Relaxed point defects in SbSe2 (C2/m)

Each is one defect in a periodic cell, named by the atoms that it adds and removes. Nearby atoms may have rearranged, and its site needn't be the most stable one. Unless it was free, the lattice is the bulk crystal's, which may come from another functional.

As in place of one Se atom (AsSb16Se31, charge -1), relaxed in r2SCAN+rVV10:
48
Lattice="8.1598 -6.089 0.0796 -1.0053 2.0297 -9.9505 8.1598 10.1484 0.0796" pbc="T T T"
Se 6.141 -1.955 -9.275
Se 6.141 2.116 -9.266
Se 6.14 6.178 -9.258
Se 6.144 10.235 -9.271
Sb 9.695 -0.069 -9.053
Sb 1.552 1.97 -9.107
Sb 9.683 8.051 -9.059
Sb 9.7 3.986 -9.042
Se 3.423 -0.044 -8.389
Se 3.425 3.985 -8.392
Se 11.575 1.981 -8.295
Se 11.587 6.041 -8.302
Se 8.012 -2.027 -6.389
Se 8.03 1.995 -6.393
Se 8.07 6.074 -6.405
Se 8.05 10.092 -6.397
Sb 6.092 -0.032 -5.675
Sb 6.072 4 -5.723
Sb 14.284 6.024 -5.658
Sb 6.128 8.057 -5.718
As 2.471 2.139 -5.63
Se 10.646 0.028 -5.44
Se 10.671 4.145 -5.422
Se 10.702 8.235 -5.416
Se 4.555 2.021 -4.409
Se 4.575 6.005 -4.381
Se 4.623 -2.143 -4.35
Se 12.763 3.977 -4.295
Sb 1.181 0.21 -4.208
Sb 9.307 -2.077 -4.113
Sb 9.133 2.063 -4.032
Sb 9.146 6.188 -4.038
Se 7.242 -4.042 -3.397
Se 7.244 4.089 -3.385
Se 7.194 8.063 -3.367
Se 7.223 0.079 -3.35
Se 3.771 0.061 -1.489
Se 3.749 4.105 -1.488
Se 11.907 2.074 -1.406
Se 11.911 6.148 -1.411
Sb 5.641 2.083 -0.772
Sb 5.645 -1.963 -0.746
Sb 13.795 4.128 -0.666
Sb 5.644 6.162 -0.737
Se 9.196 -4.134 -0.537
Se 9.196 -0.078 -0.526
Se 9.186 3.98 -0.529
Se 9.192 8.022 -0.54

As in place of one Se atom (AsSb16Se31, charge +1), relaxed in r2SCAN+rVV10:
48
Lattice="8.1598 -6.089 0.0796 -1.0053 2.0297 -9.9505 8.1598 10.1484 0.0796" pbc="T T T"
Se 6.146 -1.968 -9.216
Sb 1.521 1.991 -9.16
Se 6.146 2.105 -9.215
Se 6.144 6.159 -9.205
Se 6.146 10.216 -9.223
Sb 9.662 -0.041 -9.082
Sb 9.677 4.007 -9.071
Sb 9.652 8.07 -9.084
Se 3.377 3.997 -8.356
Se 3.379 -0.035 -8.344
Se 11.539 1.975 -8.258
Se 11.544 6.05 -8.266
Se 8.087 2.003 -6.37
Se 8.089 6.081 -6.366
Se 8.074 10.146 -6.372
Se 8.073 -2.026 -6.348
Sb 6.147 -0.019 -5.751
Sb 6.157 4.019 -5.801
Sb 6.159 8.096 -5.769
Sb 14.282 6.072 -5.707
As 2.46 2.091 -5.585
Se 10.684 -0.034 -5.352
Se 10.665 4.097 -5.363
Se 10.675 8.185 -5.352
Se 4.632 -2.059 -4.37
Se 4.552 2.024 -4.438
Se 4.646 6.033 -4.379
Se 12.786 4.028 -4.311
Sb 1.064 0.147 -4.098
Sb 9.231 -2.112 -3.99
Sb 9.147 2.021 -3.97
Sb 9.148 6.135 -3.961
Se 7.201 -4.057 -3.393
Se 7.202 0.048 -3.367
Se 7.236 4.053 -3.406
Se 7.202 8.093 -3.38
Se 3.777 0.051 -1.5
Se 3.758 4.106 -1.489
Se 11.925 2.071 -1.405
Se 11.924 6.144 -1.406
Sb 5.643 -1.979 -0.67
Sb 5.635 2.07 -0.7
Sb 5.642 6.14 -0.669
Sb 13.794 4.112 -0.599
Se 9.158 8.032 -0.551
Se 9.157 -4.117 -0.547
Se 9.164 -0.062 -0.535
Se 9.157 3.99 -0.532

As in place of one Se atom (AsSb16Se31, atomic moments summing to 0.7 μB), relaxed in r2SCAN+rVV10:
48
Lattice="8.1598 -6.089 0.0796 -1.0053 2.0297 -9.9505 8.1598 10.1484 0.0796" pbc="T T T"
Se 6.153 -1.96 -9.254
Se 6.155 10.227 -9.26
Se 6.153 2.113 -9.245
Se 6.151 6.175 -9.237
Sb 9.675 -0.054 -9.075
Sb 1.54 1.979 -9.148
Sb 9.691 3.993 -9.058
Sb 9.663 8.063 -9.081
Se 3.403 -0.04 -8.381
Se 3.403 3.978 -8.388
Se 11.563 1.973 -8.288
Se 11.572 6.041 -8.306
Se 8.039 -2.015 -6.382
Se 8.055 2.005 -6.392
Se 8.082 6.086 -6.401
Se 8.065 10.128 -6.403
Sb 6.119 4.024 -5.772
Sb 6.154 8.088 -5.756
Sb 6.123 -0.012 -5.716
Sb 14.281 6.059 -5.694
As 2.457 2.099 -5.617
Se 10.657 -0.015 -5.405
Se 10.661 4.118 -5.402
Se 10.682 8.199 -5.39
Se 4.626 -2.092 -4.368
Se 4.552 2.046 -4.432
Se 4.608 6.035 -4.394
Se 12.773 4.016 -4.319
Sb 1.111 0.164 -4.16
Sb 9.25 -2.099 -4.058
Sb 9.132 2.04 -4.01
Sb 9.133 6.159 -4.007
Se 7.218 -4.056 -3.405
Se 7.21 0.061 -3.358
Se 7.232 4.068 -3.396
Se 7.186 8.073 -3.375
Se 3.789 0.058 -1.501
Se 3.764 4.104 -1.489
Se 11.927 2.074 -1.403
Se 11.929 6.15 -1.409
Sb 5.662 -1.971 -0.716
Sb 5.652 2.078 -0.744
Sb 5.658 6.152 -0.708
Se 9.184 -4.123 -0.556
Sb 13.81 4.12 -0.649
Se 9.182 8.016 -0.563
Se 9.188 -0.074 -0.538
Se 9.179 3.977 -0.539

One Se vacancy (Sb16Se31), loosely relaxed in r2SCAN+rVV10:
47
Lattice="8.1598 -6.089 0.0796 -1.0053 2.0297 -9.9505 8.1598 10.1484 0.0796" pbc="T T T"
Se 6.116 -1.963 -9.267
Se 6.123 10.287 -9.266
Sb 1.47 1.982 -9.182
Se 6.128 2.065 -9.199
Se 6.127 6.235 -9.21
Sb 9.674 -0.045 -9.057
Sb 9.652 4.011 -9.063
Sb 9.678 8.051 -9.059
Se 3.371 0.002 -8.358
Se 11.555 1.999 -8.298
Se 3.352 4.023 -8.329
Se 11.559 6.081 -8.311
Se 8.184 -2.181 -6.494
Se 8.081 1.991 -6.354
Se 8.119 6.109 -6.391
Se 8.125 10.163 -6.425
Sb 6.175 7.993 -5.829
Sb 5.997 0.022 -5.732
Sb 6.004 3.826 -5.703
Sb 14.362 6.055 -5.715
Se 10.74 0.221 -5.42
Se 10.724 4.125 -5.398
Se 10.732 8.127 -5.415
Se 4.438 1.884 -4.673
Se 4.658 -2.049 -4.356
Se 4.67 6 -4.379
Se 12.837 3.95 -4.305
Sb 9.166 -1.952 -4.139
Sb 1.018 -0.086 -4.141
Sb 9.231 6.055 -4.051
Sb 9.245 2.123 -4.025
Se 7.3 -4.016 -3.429
Se 7.356 -0.114 -3.431
Se 7.235 4.108 -3.396
Se 7.312 8.231 -3.439
Se 3.755 0.111 -1.505
Se 3.771 4.1 -1.481
Se 11.867 2.079 -1.416
Se 11.887 6.177 -1.422
Sb 5.612 -1.969 -0.701
Sb 5.607 2.069 -0.67
Sb 13.768 4.133 -0.67
Sb 5.616 6.129 -0.718
Se 9.151 -4.085 -0.566
Se 9.155 8.061 -0.56
Se 9.156 -0.022 -0.508
Se 9.156 4.004 -0.508

One Se vacancy (Sb16Se31, charge +1, atomic moments summing to 0.5 μB), loosely relaxed in r2SCAN+rVV10:
47
Lattice="8.1598 -6.089 0.0796 -1.0053 2.0297 -9.9505 8.1598 10.1484 0.0796" pbc="T T T"
Se 6.168 10.388 -9.35
Se 6.173 2.018 -9.315
Se 6.17 6.194 -9.305
Se 6.19 -1.875 -9.25
Sb 1.564 1.897 -9.144
Sb 9.574 7.977 -9.056
Sb 9.715 -0.14 -9.025
Sb 9.707 3.926 -9.031
Se 3.438 -0.12 -8.443
Se 3.45 4.041 -8.378
Se 11.587 2.001 -8.303
Se 11.511 6.054 -8.245
Se 8.031 -2.039 -6.397
Se 8.012 1.956 -6.38
Se 8.026 6.071 -6.392
Se 8.04 10.125 -6.413
Sb 6.099 -0.093 -5.725
Sb 6.049 4.001 -5.697
Sb 6.135 8.077 -5.746
Sb 14.209 6.026 -5.611
Se 2.522 2.113 -5.536
Se 10.679 0.089 -5.422
Se 10.664 4.143 -5.442
Se 10.693 8.19 -5.423
Se 4.587 1.96 -4.359
Se 4.608 6.025 -4.363
Se 4.57 -2.166 -4.285
Se 12.731 4.015 -4.263
Sb 9.189 -1.984 -4.07
Sb 1.022 0.07 -4.149
Sb 9.196 6.163 -4.063
Sb 9.176 2.083 -4.047
Se 7.25 -4.048 -3.38
Se 7.245 0.013 -3.378
Se 7.24 4.084 -3.377
Se 7.256 8.154 -3.391
Se 3.782 0.079 -1.498
Se 3.76 4.1 -1.504
Se 11.905 2.085 -1.395
Sb 5.6 2.124 -0.772
Sb 5.578 6.079 -0.784
Sb 5.795 -1.86 -0.703
Se 9.229 -0.081 -0.581
Se 9.221 4.026 -0.576
Sb 13.781 4.084 -0.555
Se 9.24 8.094 -0.589
Se 9.229 -4.167 -0.517

One Sb vacancy (Sb19Se40), relaxed in r2SCAN+rVV10:
59
Lattice="-7.1544 0 9.871 -15.3142 10.1484 9.7914 -15.3142 -10.1484 9.7914" pbc="T T T"
Sb -6.008 0.21 5.718
Se -8.091 -2.07 6.406
Se -8.077 2.053 6.383
Se -11.565 -6.097 8.238
Se -11.574 -2.024 8.277
Se -11.561 2.024 8.279
Se -11.558 6.082 8.274
Sb -9.696 0.033 9.092
Sb -12.806 -6.068 10.517
Sb -12.804 -1.993 10.558
Sb -12.786 2.063 10.574
Sb -12.81 6.137 10.565
Se -10.935 0.006 11.373
Se -14.421 -4.122 13.277
Se -14.382 0.011 13.281
Se -14.327 4.055 13.258
Sb -16.129 6.111 13.757
Sb -16.173 -6.05 13.885
Sb -16.328 2.102 13.907
Sb -16.393 -1.929 13.953
Se -19.938 -0.015 14.084
Se -19.853 -4.13 14.197
Se -19.908 4.028 14.165
Se -19.961 8.223 14.152
Se -19.648 -8.07 14.619
Se -17.805 -3.978 15.339
Se -17.875 0.052 15.257
Se -17.824 4.051 15.275
Se -17.892 8.085 15.287
Sb -21.359 2.052 15.42
Sb -21.268 -6.181 15.515
Sb -21.505 -2.109 15.486
Sb -21.535 6.146 15.617
Se -23.429 -4 16.122
Se -23.36 4.037 16.206
Se -23.432 -0.061 16.303
Se -26.865 -0.016 18.061
Sb -25.032 6.128 18.85
Sb -25.013 -6.081 18.864
Sb -25.017 -2.01 18.877
Sb -24.994 2.047 18.858
Se -21.48 -8.133 18.99
Se -21.499 -4.064 19.011
Se -21.519 -0.024 18.977
Se -21.48 4.066 19.01
Se -21.488 8.098 19.014
Se -23.476 -8.124 20.275
Se -23.486 -4.083 20.306
Sb -28.106 0.04 20.346
Se -23.498 0.014 20.282
Se -23.488 4.047 20.276
Se -23.49 8.082 20.287
Se -26.246 2.031 21.132
Se -26.278 6.093 21.139
Se -26.257 -6.125 21.15
Se -26.263 -2.035 21.159
Se -29.655 -2.092 22.991
Se -29.831 1.998 23.079
Se -32.056 -0.037 24.359
